Relaxed structures: amorphous SiO2/HfO2 with an oxide layer of 75% Gd and 25% Y

Each slab has the added oxide between SiO2 below and HfO2 above. Learned potentials melted, quenched and relaxed it. DFT then relaxed only its middle, for up to 12 steps.

A slab (Gd6Hf24O108Si24Y2), relaxed in r2SCAN:
164
Lattice="10.5 0 0 0 10.5 0 0 0 29" pbc="T T F"
O 7.487 4.775 5.178
O 4.785 4.361 5.287
O 6.222 2.207 5.45
O 2.153 3.563 5.647
O 9.976 4.324 5.612
O 9.567 6.902 5.643
Si 6.265 3.812 5.736
O 0.274 1.742 5.937
Si 8.825 5.439 5.941
O 1.538 8.068 5.863
O 9.984 9.557 6.032
O 6.051 10.086 6.01
O 8.296 1.01 6.104
Si 0.625 3.317 6.181
Si 3.409 4.463 6.17
O 2.889 5.972 6.192
O 4.306 8.141 6.267
Si 6.728 1.001 6.434
Si 10.488 8.053 6.381
Si 9.77 0.587 6.525
Si 2.859 7.511 6.632
Si 5.507 8.925 7.013
O 6.395 3.799 7.357
O 8.242 5.737 7.428
O 6.797 7.999 7.451
O 0.604 3.731 7.736
O 3.838 4.085 7.704
O 0.049 7.833 8.033
O 9.853 0.628 8.132
O 6.477 1.127 8.062
Si 7.15 6.618 8.245
O 2.609 7.785 8.216
O 4.895 9.647 8.332
Si 5.287 4.387 8.366
O 5.663 5.964 8.432
Si 1.275 8.246 9.017
Si 5.582 0.334 9.18
Si 0.905 3.535 9.301
O 1.228 9.825 9.354
Si 0.173 0.568 9.573
O 1.06 1.97 9.665
O 7.774 6.886 9.678
O 5.169 3.809 9.87
O 2.168 4.336 9.943
O 10.087 4.151 10.009
O 4.26 0.757 10.057
O 6.689 0.173 10.397
O 1.417 7.381 10.381
O 7.59 3.817 10.467
O 9.899 0.512 10.975
Si 8.99 4.232 11.128
Si 8.319 7.218 11.133
O 3.528 8.799 11.14
Si 6.13 3.757 11.162
O 9.607 8.131 11.192
Si 3.704 10.417 11.377
Si 2.485 4.643 11.515
Si 2.535 7.598 11.518
O 3.188 6.117 11.725
O 8.823 5.724 11.811
Si 6.29 0.73 11.872
O 5.912 2.323 11.925
O 2.43 0.588 11.991
O 7.194 7.764 12.143
O 3.319 3.463 12.243
O 1.074 4.546 12.336
O 9.242 3.215 12.387
O 5.981 4.76 12.406
O 4.973 10.486 12.428
Gd 9.212 9.642 12.668
O 7.47 0.567 12.943
Gd 1.336 2.136 12.881
O 1.741 7.91 12.942
Gd 0.217 6.184 13.62
Gd 7.095 6.299 13.764
O 0.531 10.168 13.833
Gd 4.746 3.39 13.956
Si 8.957 3.402 13.976
O 9.085 7.516 14.131
Si 1.585 9.011 14.235
O 7.519 2.819 14.462
O 8.828 4.923 14.504
O 10.265 2.724 14.66
O 3.006 9.576 14.656
O 2.613 2.585 14.822
Hf 7.133 0.852 14.992
O 8.21 9.733 15.017
O 5.381 5.244 15.058
O 5.261 1.469 15.233
O 1.116 5.213 15.351
O 0.92 7.981 15.359
O 7.007 7.334 15.947
Gd 3.37 0.613 16.007
Hf 8.933 8.165 16.021
Hf 1.143 3.341 16.163
O 8.202 1.5 16.488
O 3.435 6.976 16.53
Hf 5.333 6.463 16.632
O 1.376 1.418 16.817
Y 7.937 3.64 16.811
Hf 1.537 6.527 16.85
O 9.96 6.894 17.291
O 10.024 3.768 17.477
O 2.287 4.46 17.531
O 9.53 9.502 17.627
O 6.344 4.997 17.668
O 6.634 10.076 17.816
O 2.796 9.819 17.88
Hf 8.359 0.574 18.292
Hf 1.487 0.721 18.653
O 7.927 2.537 18.741
O 5.149 7.279 18.706
O 1.669 7.113 18.838
O 2.843 2.042 19.071
O 10.195 1.437 19.173
O 7.658 7.31 19.332
Y 9.856 8.019 19.282
Hf 2.804 3.933 19.414
Hf 2.942 8.539 19.406
Hf 6.349 8.91 19.377
Hf 9.645 3.366 19.481
Hf 6.432 5.695 19.521
O 1.223 9.596 19.935
O 0.959 4.365 19.984
O 4.573 4.778 19.956
O 8.169 4.752 19.989
O 4.57 9.619 20.018
O 8.091 9.883 19.983
O 2.829 3.247 21.617
O 6.331 3.244 21.616
O 9.826 3.246 21.614
O 2.833 8.497 21.621
O 6.327 8.495 21.615
O 9.828 8.495 21.618
O 2.829 0.525 21.813
O 6.327 0.523 21.814
O 9.828 0.522 21.812
O 2.83 5.775 21.812
O 6.329 5.772 21.809
O 9.829 5.774 21.812
Hf 1.078 4.662 22.099
Hf 4.579 4.66 22.098
Hf 8.078 4.66 22.098
Hf 1.079 9.912 22.102
Hf 4.578 9.91 22.103
Hf 8.077 9.91 22.1
Hf 2.829 1.998 23.202
Hf 6.328 1.998 23.203
Hf 9.827 1.998 23.2
Hf 2.831 7.246 23.204
Hf 6.329 7.247 23.2
Hf 9.829 7.247 23.203
O 1.078 0.853 23.627
O 4.577 0.851 23.629
O 8.079 0.852 23.624
O 1.076 3.294 23.573
O 4.58 3.293 23.574
O 8.079 3.294 23.576
O 1.08 6.101 23.626
O 4.58 6.099 23.625
O 8.079 6.101 23.624
O 1.078 8.543 23.578
O 4.582 8.542 23.58
O 8.076 8.543 23.574

A slab (Gd6Hf24O108Si24Y2), relaxed in r2SCAN:
164
Lattice="10.5 0 0 0 10.5 0 0 0 29" pbc="T T F"
O 8.751 1.072 5.298
O 0.899 1.515 5.415
O 9.747 3.645 5.506
O 7.981 8.925 5.576
O 6.188 0.344 5.776
O 3.649 1.097 5.83
O 9.071 6.394 5.782
Si 9.928 2.061 5.886
Si 7.746 10.481 6.016
O 7.373 4.471 6.155
Si 8.949 4.845 6.287
Si 2.13 1.106 6.414
Si 8.864 7.868 6.457
O 10.311 8.581 6.536
Si 5.07 1.144 6.628
O 5.533 2.681 6.795
O 1.906 10.106 6.99
Si 6.373 3.944 7.305
O 9.815 1.931 7.515
O 2.064 2.247 7.547
O 8.029 0.079 7.621
O 5.334 5.141 7.646
Si 0.784 9.171 7.673
O 9.45 4.824 7.844
O 8.181 7.773 7.942
O 4.922 0.519 8.129
O 1.421 7.861 8.359
Si 9.256 0.728 8.454
O 7.304 3.575 8.599
O 10.433 10.126 8.685
O 3.167 4.187 8.795
Si 4.35 5.271 8.915
Si 2.384 2.801 9.01
O 3.718 6.763 8.994
Si 8.508 4.558 9.192
Si 7.566 7.495 9.432
Si 4.637 1.138 9.587
O 7.794 5.929 9.57
Si 2.251 7.25 9.581
O 5.342 2.583 9.688
O 3.079 1.545 9.787
O 1.135 3.24 9.893
O 9.208 1.268 10.002
O 6.013 7.54 9.983
O 1.427 5.963 10.169
O 9.592 4.522 10.44
O 5.161 5.074 10.38
O 8.286 8.463 10.524
O 2.323 8.518 10.565
O 5.224 0.142 10.687
Si 0.707 4.59 10.655
Si 5.762 3.538 10.911
O 7.316 3.664 11.051
Si 5.617 6.606 11.309
Si 9.789 0.886 11.529
O 0.733 10.485 11.575
Si 1.945 9.393 11.873
Si 7.922 9.034 12.015
O 8.534 0.003 12.098
O 4.28 6.998 12.055
O 4.893 3.149 12.2
O 0.904 4.422 12.225
Si 5.046 10.211 12.238
O 6.813 6.172 12.267
O 6.287 9.084 12.447
O 3.432 9.94 12.409
O 9.845 2.094 12.591
Y 8.404 4.347 12.731
O 1.549 8.359 13.056
O 8.66 8.196 13.18
O 5.429 0.839 13.303
Si 5.491 2.44 13.586
O 7.011 2.994 13.703
Si 1.084 4.789 13.801
O 0.048 6.05 14.016
Gd 3.399 7.084 14.077
O 2.563 5.138 14.205
Hf 10.398 8.079 14.413
O 7.868 5.432 14.585
O 0.311 3.687 14.712
Y 7.095 7.436 14.687
O 0.199 10.017 14.701
Gd 10.003 1.642 14.902
O 4.752 2.9 14.913
O 3.993 9.085 15.268
O 5.163 6.622 15.435
Gd 6.237 4.351 15.625
Hf 2.145 9.908 15.624
O 1.639 1.317 15.727
O 1.484 7.915 15.738
O 9.022 7.623 15.774
O 8.379 2.99 16.12
Gd 9.525 5.12 16.08
O 6.725 8.362 16.849
Hf 4.72 8.242 17.005
O 7.75 5.853 17.477
O 2.701 9.41 17.472
O 10.02 1.074 17.678
Gd 1.591 2.351 17.66
O 6.043 4.042 17.714
O 10.414 6.479 17.69
O 10.305 3.682 17.768
O 3.419 6.882 17.808
Hf 8.543 7.738 17.83
O 3.525 1.27 17.91
O 10.298 8.932 17.872
O 6.673 1.448 18.042
Hf 8.542 2.43 18.056
Hf 1.474 7.75 18.1
O 3.119 3.89 18.259
Hf 4.87 2.651 18.529
O 5.018 9.382 18.76
O 8.228 9.259 19.165
Hf 6.793 5.204 19.315
Hf 10.219 10.345 19.317
Hf 3.209 10.389 19.336
Gd 10.124 5.123 19.379
Hf 3.559 5.47 19.39
Hf 6.687 10.479 19.398
O 8.242 3.827 19.472
O 1.569 9.117 19.649
O 1.473 1.199 19.695
O 1.674 6.337 19.739
O 5.221 6.557 19.787
O 8.437 6.598 19.79
O 8.585 1.162 19.855
O 4.975 1.17 19.965
O 5.059 4.016 19.958
O 3.302 0.083 21.494
O 6.806 0.082 21.495
O 10.3 0.088 21.497
O 3.3 5.331 21.499
O 6.801 5.333 21.497
O 10.308 5.339 21.502
O 3.303 2.609 21.691
O 6.805 2.609 21.691
O 10.303 2.616 21.688
O 3.303 7.858 21.693
O 6.805 7.859 21.691
O 10.305 7.864 21.691
Hf 1.551 1.498 21.977
Hf 5.053 1.496 21.978
Hf 8.555 1.496 21.98
Hf 1.553 6.746 21.985
Hf 5.053 6.745 21.982
Hf 8.555 6.747 21.981
Hf 3.302 4.08 23.082
Hf 6.804 4.08 23.08
Hf 10.304 4.082 23.083
Hf 3.304 9.332 23.079
Hf 6.805 9.332 23.08
Hf 10.304 9.334 23.081
O 1.552 0.126 23.449
O 5.053 0.124 23.451
O 8.552 0.125 23.455
O 1.551 2.932 23.506
O 5.054 2.932 23.505
O 8.555 2.933 23.508
O 1.553 5.375 23.462
O 5.052 5.373 23.455
O 8.551 5.374 23.452
O 1.553 8.186 23.509
O 5.054 8.183 23.505
O 8.555 8.183 23.508

A slab (Gd6Hf24O108Si24Y2), relaxed in r2SCAN:
164
Lattice="10.5 0 0 0 10.5 0 0 0 30" pbc="T T F"
O 8.5 3.417 5.319
O 6.526 1.433 5.838
Si 7.221 2.867 6.239
O 3.839 0.305 6.407
O 5.876 3.805 6.452
Si 9.366 3.855 6.709
Si 5.399 0.698 6.804
O 0.466 3.497 6.929
O 9.153 5.465 6.861
O 6.089 9.77 7.072
O 1.533 9.385 7.258
Si 2.679 0.043 7.555
O 8.234 2.994 7.591
O 3.312 3.668 7.552
O 7.688 7.738 7.649
O 1.906 1.447 7.787
Si 4.943 3.433 7.762
Si 1.785 3.06 7.854
O 5.182 1.82 7.994
Si 8.811 6.591 7.982
O 10.291 7.312 8.174
Si 6.584 8.789 8.239
Si 1.046 8.331 8.437
O 5.672 4.279 8.942
O 2.461 7.602 8.88
O 5.242 8.067 8.861
O 3.459 9.999 8.901
O 8.081 5.749 9.179
O 7.314 9.8 9.288
O 1.367 3.552 9.35
Si 3.756 8.474 9.433
O 0.505 9.265 9.651
Si 6.892 4.85 9.888
O 7.645 3.649 10.719
Si 1.151 3.019 10.844
O 1.001 1.391 10.85
Si 10.068 9.263 10.938
Si 7.373 10.118 10.878
O 6.208 5.787 11.021
O 3.748 8.548 11.05
O 8.952 10.424 10.993
O 9.492 7.757 11.056
O 10.254 3.672 11.209
O 6.538 0.832 11.503
Si 8.803 3.871 11.829
O 7.001 8.816 11.773
O 2.276 3.415 11.921
O 4.584 2.242 12.242
O 8.807 5.436 12.215
Si 1.147 0.613 12.259
O 0.366 9.672 12.303
O 2.655 0.158 12.431
O 4.185 4.988 12.441
Si 9.54 6.824 12.38
Si 3.507 9.284 12.479
Si 5.703 5.558 12.555
Si 5.524 1.024 12.779
Si 3.65 3.481 12.79
O 0.589 6.687 12.807
O 4.873 9.994 13.007
O 8.776 2.919 13.144
O 5.818 7.043 13.281
Si 6.953 8.191 13.263
O 0.665 1.626 13.413
O 6.514 4.545 13.48
O 8.546 7.594 13.466
O 2.771 8.216 13.454
Si 1.544 7.282 14.015
O 6.139 1.372 14.228
Si 9.814 2.187 14.152
O 3.62 3.277 14.393
O 6.98 9.108 14.585
O 9.087 0.901 14.804
O 2.057 6.104 14.971
O 0.464 8.012 14.97
Gd 9.197 9.191 15.121
Gd 6.152 3.404 15.268
O 10.253 3.006 15.471
Gd 2.551 2.351 16.135
Gd 6.245 0.159 16.291
O 1.055 0.759 16.382
Y 0.028 6.173 16.545
O 5.264 5.099 16.577
O 4.901 2.044 16.675
Hf 9.801 1.411 16.839
O 8.533 5.181 16.777
Gd 3.236 6.089 16.849
O 8.805 7.873 16.943
O 8.43 10.371 16.938
O 1.746 4.297 17.003
O 7.763 2.613 17.127
Y 6.876 6.653 17.068
O 5.624 8.652 17.087
O 1.414 7.515 17.545
Hf 8.558 3.95 18.348
O 2.928 2.296 18.502
O 10.275 2.621 18.464
Gd 4.974 3.505 18.483
O 3.836 7.331 18.615
Hf 8.502 9.17 18.616
O 10.283 10.444 18.676
O 6.83 4.96 18.825
O 10.351 5.204 18.769
O 3.24 9.954 18.845
O 6.662 10.372 18.784
O 3.268 4.903 18.891
Hf 1.515 3.758 19.009
Hf 1.385 8.871 18.988
O 7.08 7.687 19.122
Hf 5.078 8.828 19.099
O 9.936 8.006 19.473
O 8.316 2.23 20.019
Hf 3.179 1.006 20.149
O 5.067 2.017 20.086
Hf 10.175 1.17 20.298
O 1.724 7.419 20.335
Hf 6.756 0.994 20.448
O 1.424 2.165 20.423
Hf 3.428 6.288 20.353
Hf 10.427 6.342 20.448
Hf 6.665 6.153 20.471
O 5.086 7.421 20.672
O 1.452 10.196 20.714
O 8.525 10.204 20.699
O 1.503 4.938 20.757
O 5.071 4.902 20.765
O 8.58 5.447 20.788
O 5.021 10.129 20.774
O 3.28 3.155 22.362
O 6.777 3.159 22.365
O 10.283 3.163 22.361
O 3.282 8.407 22.353
O 6.782 8.411 22.358
O 10.281 8.413 22.362
O 10.283 0.439 22.548
O 3.281 5.681 22.549
O 3.283 0.434 22.556
O 6.784 0.438 22.551
O 6.783 5.686 22.552
O 10.28 5.69 22.559
Hf 1.528 4.571 22.844
Hf 5.031 4.566 22.843
Hf 8.532 4.573 22.846
Hf 1.532 9.821 22.84
Hf 5.033 9.82 22.84
Hf 8.533 9.822 22.84
Hf 3.282 1.904 23.947
Hf 6.783 1.904 23.946
Hf 10.284 1.906 23.942
Hf 3.283 7.154 23.937
Hf 6.783 7.157 23.941
Hf 10.283 7.16 23.947
O 1.528 3.198 24.319
O 5.028 3.199 24.322
O 8.534 3.198 24.316
O 1.534 8.45 24.313
O 5.031 8.449 24.311
O 8.531 8.451 24.314
O 1.531 0.756 24.369
O 5.035 0.757 24.367
O 8.533 0.756 24.368
O 1.534 6.009 24.37
O 5.032 6.008 24.364
O 8.53 6.01 24.375

A slab (Gd6Hf24O108Si24Y2), relaxed in r2SCAN:
164
Lattice="10.5 0 0 0 10.5 0 0 0 29" pbc="T T F"
O 1.021 2.878 5.281
O 8.848 3.365 5.261
O 9.662 0.844 5.411
O 3.728 3.622 5.446
O 8.934 8.699 5.408
O 1.872 5.429 5.467
O 8.555 5.945 5.49
O 5.6 1.878 5.749
O 6.349 4.383 5.742
Si 10.038 2.383 5.8
Si 2.183 3.877 5.876
Si 7.954 4.515 6.007
O 3.03 7.819 6.095
Si 8.817 10.15 6.143
Si 5.149 3.364 6.194
Si 9.135 7.288 6.209
O 4.617 9.996 6.263
O 7.244 10.468 6.26
Si 1.817 6.752 6.423
O 0.26 7.228 6.387
Si 5.798 0.552 6.639
Si 4.233 8.568 6.929
O 5.679 7.827 7.125
O 10.024 2.492 7.428
O 2.139 3.711 7.497
O 8.171 4.303 7.622
O 8.223 7.359 7.568
O 9.385 9.998 7.644
O 4.959 3.397 7.822
O 2.187 6.271 7.934
O 5.723 0.973 8.221
Si 6.803 7.678 8.294
Si 9.48 3.697 8.37
O 3.749 8.803 8.444
O 1.15 9.013 8.441
O 0.044 4.913 8.473
Si 1.66 4.864 8.529
Si 10.202 9.527 8.925
Si 5.377 2.377 9.07
O 6.941 8.985 9.192
O 6.276 6.485 9.276
Si 2.469 8.95 9.344
O 0.008 0.36 9.836
O 9.51 3.131 9.883
O 9.424 8.449 9.858
O 6.59 3.036 9.976
O 2.315 4.768 10.001
O 2.605 10.324 10.176
O 4.271 2.203 10.286
O 2.256 7.792 10.435
Si 7.928 8.794 10.48
Si 1.29 0.539 10.803
O 1.768 2.072 10.945
Si 6.042 6.651 10.884
O 7.973 10.183 11.188
O 4.684 7.436 11.29
Si 9.664 3.637 11.432
Si 6.781 3.842 11.399
O 7.325 7.547 11.371
O 5.843 5.157 11.475
Si 3.272 2.262 11.583
O 8.267 4.453 11.607
Si 2.028 4.829 11.59
O 0.438 4.613 11.788
Si 3.147 7.581 11.75
O 0.89 10.427 12.227
O 3.066 3.758 12.281
O 2.521 6.183 12.368
O 9.691 2.433 12.473
Y 9.21 0.411 12.652
O 6.431 2.891 12.685
O 3.468 1.39 12.947
O 2.962 8.588 12.977
O 7.005 0.37 13.498
Si 6.779 1.888 13.919
Y 2.188 10.427 14.09
O 9.99 7.314 14.388
O 10.326 0.103 14.573
O 5.398 7.412 14.583
Gd 3.09 7.136 14.751
O 8.044 2.272 14.924
Gd 5.861 9.466 14.923
O 5.573 1.926 15.032
Gd 3.748 3.241 15.023
O 4.212 5.262 14.99
O 7.571 5.485 15.484
Hf 9.907 8.854 15.494
O 3.686 9.384 15.459
O 7.915 9.087 15.554
O 1.914 1.826 15.711
Gd 9.665 5.718 15.724
O 1.574 5.688 15.807
Gd 10.094 1.824 15.922
O 1.369 8.838 15.945
Hf 5.843 6.045 16.012
O 5.473 3.868 16.69
Hf 6.854 2.459 16.758
O 8.684 3.383 17.145
O 9.297 7.556 17.147
O 6.178 7.876 17.085
O 9.42 0.042 17.169
O 6.713 0.387 17.155
O 3.68 7.167 17.159
O 3.789 0.509 17.381
O 3.075 3.781 17.444
Hf 2.759 9.137 17.372
Hf 7.704 9.138 17.599
Hf 2.233 5.741 17.673
Hf 2.405 1.843 17.814
O 0.308 5.203 18.135
O 0.444 2.313 18.193
O 1.484 0.006 18.356
O 5.869 5.653 18.427
O 1.411 7.536 18.41
O 6.193 2.509 18.7
Hf 4.786 3.975 18.758
Hf 9.554 3.762 18.903
Hf 5.142 7.466 18.91
Gd 5.305 0.446 18.976
Hf 10.156 0.416 18.984
Hf 10.087 7.116 18.957
O 6.469 8.981 19.249
O 3.752 8.966 19.262
O 9.173 9.045 19.321
O 3.47 5.542 19.427
O 8.852 1.928 19.499
O 3.567 2.158 19.45
O 8.774 5.562 19.475
O 4.812 0.297 21.089
O 10.06 0.294 21.069
O 4.81 3.795 21.088
O 10.06 3.789 21.073
O 4.813 7.291 21.087
O 10.06 7.294 21.071
O 2.284 0.293 21.276
O 7.531 0.29 21.273
O 2.286 3.789 21.279
O 7.531 3.791 21.266
O 2.287 7.294 21.278
O 7.532 7.29 21.263
Hf 8.649 9.04 21.55
Hf 3.402 2.041 21.574
Hf 8.649 2.041 21.551
Hf 3.403 5.542 21.571
Hf 8.651 5.54 21.551
Hf 3.401 9.043 21.57
Hf 0.808 0.29 22.659
Hf 6.067 0.289 22.67
Hf 0.812 3.788 22.661
Hf 6.068 3.79 22.668
Hf 0.811 7.291 22.659
Hf 6.069 7.288 22.666
O 4.773 2.045 23.047
O 10.017 2.04 23.026
O 4.772 5.542 23.047
O 10.018 5.542 23.025
O 4.772 9.043 23.042
O 10.016 9.046 23.024
O 1.959 2.038 23.095
O 7.216 2.042 23.084
O 1.958 5.541 23.088
O 7.216 5.54 23.082
O 1.957 9.041 23.091
O 7.215 9.035 23.084

A slab (Gd6Hf24O108Si24Y2), relaxed in r2SCAN:
164
Lattice="10.5 0 0 0 10.5 0 0 0 29" pbc="T T F"
O 0.058 4.29 5.118
O 0.013 8.662 5.11
O 9.067 2.102 5.226
O 8.322 10.027 5.188
O 1.52 6.485 5.36
O 8.272 7.332 5.383
O 2.578 8.879 5.449
O 6.614 1.457 5.507
O 2.605 4.09 5.483
O 8.034 4.657 5.58
Si 9.26 3.594 5.787
Si 1.286 8.006 5.838
Si 9.034 8.709 5.759
Si 8.101 0.973 5.862
Si 1.323 4.971 5.857
O 4.821 10.1 5.873
O 4.25 2.17 5.967
O 4.728 7.453 6.004
O 4.949 4.838 6.305
Si 3.943 8.838 6.3
Si 5.319 1.043 6.363
Si 3.852 3.66 6.395
Si 8.076 6.075 6.387
Si 5.199 6.271 7.01
O 6.773 6.34 7.271
O 9.481 3.463 7.404
O 9.126 8.83 7.384
O 8.233 0.871 7.485
O 1.112 4.947 7.485
O 9.29 6.03 7.468
O 1.049 8.034 7.45
O 3.565 8.89 7.879
O 5.707 0.946 7.953
O 3.523 3.583 7.955
Si 10.117 4.784 8.108
Si 10.39 8.672 8.386
O 4.507 6.543 8.457
Si 7.152 0.854 8.704
O 1.491 1.993 8.732
O 0.274 10.187 8.725
Si 3.898 7.903 9.108
Si 2.846 2.876 9.2
Si 0.786 0.853 9.67
O 10.117 4.634 9.712
O 10.049 7.79 9.693
O 3.838 1.88 9.916
O 7.097 2.064 9.871
O 7.469 10.257 9.929
O 2.549 7.607 9.976
O 4.841 8.772 10.088
O 2.525 4.137 10.169
O 7.458 7.135 10.257
O 10.043 1.531 10.48
Si 8.918 7.407 10.795
O 1.646 0.137 10.859
Gd 3.943 0.19 11.095
Si 7.172 0.978 11.099
Si 10.174 4.721 11.325
Si 2.538 7.528 11.607
Gd 6.443 8.488 11.615
Si 2.652 4.625 11.697
O 9.368 6.072 11.725
O 5.96 0.358 11.928
Si 9.718 1.847 12.028
O 1.089 4.91 12.037
O 3.288 6.12 11.952
O 8.777 8.486 12.028
O 9.556 3.454 12.125
O 1.07 7.862 12.226
O 8.174 1.372 12.314
O 3.269 8.813 12.3
O 3.343 3.537 12.619
Hf 1.491 9.895 12.844
O 0.101 1.008 13.089
O 2.974 0.705 13.247
Y 9.811 7.352 13.714
O 6.1 8.231 13.686
Hf 3.328 2.409 14.267
O 0.722 9.191 14.555
O 1.306 2.948 14.672
O 5.242 2.894 14.781
O 0.858 5.74 14.911
Gd 7.268 2.038 15.133
Si 5.528 7.819 15.091
O 3.975 8.262 15.349
O 3.17 4.457 15.395
O 5.745 6.221 15.37
O 8.725 7.049 15.376
Y 0.088 1.08 15.545
Si 1.506 4.374 15.46
O 8.471 0.173 15.603
Gd 1.932 7.587 15.803
O 3.107 1.365 16.044
O 9.202 2.777 15.986
Hf 5.051 4.458 16.233
O 6.297 8.619 16.385
O 7.038 4.024 16.623
O 6.112 0.966 16.886
Gd 7.496 6.467 16.922
Gd 4.154 9.892 16.968
O 1.288 4 17.05
O 2.11 9.166 17.276
Hf 7.635 10.009 17.292
O 0.921 1.248 17.577
O 4.544 3.127 17.683
O 1.734 6.564 17.733
Hf 2.663 2.333 17.807
Hf 8.618 3.358 17.839
O 5.062 5.697 17.835
O 8.603 1.221 18.032
O 8.781 8.553 18.03
O 9.283 5.405 18.2
O 4.203 8.264 18.518
Hf 5.704 1.665 18.729
O 3.803 0.975 18.814
Hf 0.808 5.051 18.792
Hf 2.183 8.219 19.049
O 10.129 3.079 19.076
Hf 10.251 1.002 19.193
O 7.015 6.871 19.285
O 6.595 10.463 19.292
Hf 4.971 6.7 19.43
O 7.005 3.162 19.472
O 2.212 3.556 19.466
Hf 8.986 7.294 19.569
O 1.047 9.905 19.652
O 0.47 6.975 19.798
O 2.992 6.495 20.119
O 8.766 0.872 20.702
O 0.715 1.535 20.929
O 3.463 9.104 20.883
O 0.448 4.785 20.991
O 8.637 5.837 21.065
O 8.809 8.668 21.12
O 5.22 5.051 21.181
O 6.125 8.425 21.262
Hf 1.728 3.22 21.427
Hf 6.712 3.532 21.448
Hf 7.154 10.271 21.53
Hf 2.014 10.374 21.462
O 6.017 1.61 21.602
Hf 1.62 6.481 21.684
O 1.162 8.45 21.798
O 3.041 1.77 21.954
Hf 7.292 6.954 22.209
Hf 9.712 1.456 22.372
O 2.656 4.676 22.433
O 8.345 2.951 22.494
Hf 9.5 4.764 22.59
Hf 4.5 8.591 22.665
Hf 9.885 8.734 22.831
O 7.222 5.027 22.896
O 3.203 7.004 22.891
O 0.532 0.006 22.983
Hf 4.627 1.361 23.035
O 0.308 3.144 23.015
Hf 4.51 5.264 22.996
O 8.534 10.412 23.038
O 0.083 6.424 23.075
O 3.305 10.153 23.195
O 5.818 10.171 23.155
O 5.589 6.977 23.429
O 4.957 3.311 23.51
O 8.351 7.712 23.602

A slab (Gd6Hf24O108Si24Y2), relaxed in r2SCAN:
164
Lattice="10.5 0 0 0 10.5 0 0 0 29" pbc="T T F"
O 4.976 3.59 5.154
O 7.311 4.863 5.206
O 5.118 6.359 5.215
O 6.064 8.851 5.267
O 5.819 0.955 5.356
O 8.28 0.032 5.487
O 0.345 1.408 5.533
O 8.697 2.614 5.46
O 3.318 1.573 5.633
Si 5.746 4.946 5.671
Si 4.845 2.131 5.906
Si 5.002 7.804 5.944
O 3.46 8.271 5.87
Si 6.719 10.214 5.891
Si 9.296 1.217 6.037
Si 8.514 4.124 6.018
O 9.864 5.05 5.964
Si 1.825 1.175 6.211
O 1.703 10.051 6.216
O 1.164 7.209 6.422
Si 2.095 8.552 6.696
Si 0.31 5.913 6.996
O 5.679 4.941 7.304
O 5.481 2.404 7.417
O 1.847 2.175 7.499
O 7.958 3.794 7.515
O 5.318 7.782 7.544
O 6.62 9.999 7.529
O 9.252 0.925 7.666
O 1.253 4.799 7.728
Si 6.4 3.652 7.988
O 9.771 6.56 8.021
O 2.117 8.838 8.295
Si 1.799 3.466 8.477
Si 5.643 9.071 8.478
O 8.858 8.914 8.695
O 4.357 10.012 8.796
Si 8.922 0.029 9.004
O 3.223 3.869 9.166
Si 9.533 7.531 9.302
Si 2.944 9.597 9.444
O 6.467 3.789 9.557
O 0.905 2.811 9.726
O 10.203 0.358 9.944
O 7.645 0.518 9.924
O 5.897 8.356 9.918
O 2.269 0.442 9.989
O 4.203 6.213 9.96
O 8.428 6.69 10.2
O 0.321 7.79 10.188
Si 0.938 1.287 10.36
Si 3.559 4.801 10.479
Si 4.684 7.591 10.704
O 3.266 8.521 10.658
Si 6.294 3.805 11.138
O 2.195 5.044 11.3
O 4.722 4.095 11.424
Si 7.225 0.829 11.494
O 6.871 2.43 11.688
Si 8.489 6.044 11.665
O 7.168 5.028 11.861
Gd 1.498 7.131 11.887
O 0.896 1.498 11.964
O 9.905 5.427 12.127
O 6.017 0.01 12.152
O 4.985 7.289 12.213
O 8.46 0.577 12.522
Gd 0.739 3.651 12.726
O 8.046 7.21 12.78
O 10.451 8.35 13.042
Y 10.285 0.253 13.472
Y 5.962 6.351 13.746
Si 9.148 7.86 13.848
O 2.345 4.117 13.925
O 2.408 7.294 13.881
Gd 6.645 10.264 14.233
O 10.221 2.265 14.336
O 8.72 9.288 14.556
O 4.656 5.17 14.89
O 6.067 8.169 14.973
O 9.049 6.825 15.081
Si 3.181 4.606 15.192
Si 2.228 7.354 15.454
O 5.379 0.673 15.773
O 2.254 0.368 16.019
O 7.832 3.939 15.972
O 2.328 5.782 16.031
O 0.995 8.279 15.998
O 8.112 0.985 16.104
Hf 9.346 2.692 16.072
O 3.11 3.355 16.281
O 10.318 4.491 16.308
O 3.432 8.139 16.306
Hf 3.792 1.462 16.626
Hf 8.698 5.591 16.706
Gd 9.241 8.724 16.775
Hf 5.397 7.949 16.858
O 7.293 7.179 17.276
Hf 2.07 9.466 17.461
Hf 6.877 0.885 17.679
O 9.914 6.89 17.701
Gd 1.496 4.184 17.838
O 5.281 2.258 17.855
O 10.341 2.505 17.882
O 5.632 9.589 17.952
O 5.075 6.442 18.126
O 0.246 9.674 18.148
O 3.318 0.444 18.352
O 8.165 9.999 18.405
O 8.337 5.166 18.789
O 1.502 6.048 18.915
O 7.696 2.197 18.952
O 3.05 8.496 19.048
O 3.279 3.883 19.232
Hf 6.843 6.479 19.299
Hf 10.078 6.326 19.603
Hf 9.458 2.653 19.67
Hf 4.91 2.961 19.667
Gd 3.492 6.286 19.689
Hf 4.489 9.707 19.683
O 8.351 7.696 19.819
Hf 9.539 9.567 19.791
O 5.386 0.985 20.233
O 10.317 0.951 20.246
O 0.044 4.339 20.153
O 5.782 4.693 20.187
O 5.507 7.961 20.247
O 0.33 8.077 20.312
O 4.246 2.747 21.865
O 9.497 2.743 21.864
O 4.248 6.24 21.859
O 9.496 6.245 21.859
O 4.246 9.756 21.857
O 9.494 9.755 21.855
O 1.521 2.745 22.063
O 6.772 2.742 22.053
O 1.519 6.242 22.056
O 6.77 6.238 22.06
O 1.519 9.746 22.053
O 6.768 9.741 22.057
Hf 0.403 0.995 22.348
Hf 5.653 0.992 22.345
Hf 0.406 7.995 22.343
Hf 5.659 7.99 22.347
Hf 0.405 4.491 22.351
Hf 5.653 4.488 22.35
Hf 8.236 2.739 23.446
Hf 2.991 6.242 23.442
Hf 8.241 6.239 23.445
Hf 2.99 9.747 23.441
Hf 8.241 9.743 23.442
Hf 2.99 2.743 23.451
O 4.279 0.995 23.819
O 9.528 0.991 23.82
O 4.281 4.494 23.823
O 9.529 4.494 23.819
O 4.283 7.996 23.812
O 9.533 7.996 23.812
O 1.837 0.992 23.874
O 7.086 0.992 23.871
O 1.84 4.496 23.877
O 7.089 4.487 23.875
O 1.844 7.995 23.865
O 7.094 7.99 23.871
